Relaxed crystal structures

Tl2PtF6 (Fm-3m), relaxed in r2SCAN:
{"group": "Fm-3m", "cell": {"a": 8.57}, "sites": [["Tl", "8c", 0.25, 0.25, 0.25], ["Pt", "4a", 0, 0, 0], ["F", "24e", 0.2271, 0, 0]]}

Pb2ZnF6 (Fm-3m), relaxed in r2SCAN:
{"group": "Fm-3m", "cell": {"a": 7.87}, "sites": [["Pb", "8c", 0.25, 0.25, 0.25], ["Zn", "4a", 0, 0, 0], ["F", "24e", 0.2503, 0, 0]]}

Lu2HgF6 (Fm-3m), relaxed in r2SCAN:
{"group": "Fm-3m", "cell": {"a": 8.646}, "sites": [["Lu", "8c", 0.25, 0.25, 0.25], ["Hg", "4a", 0, 0, 0], ["F", "24d", 0, 0.25, 0.25]]}
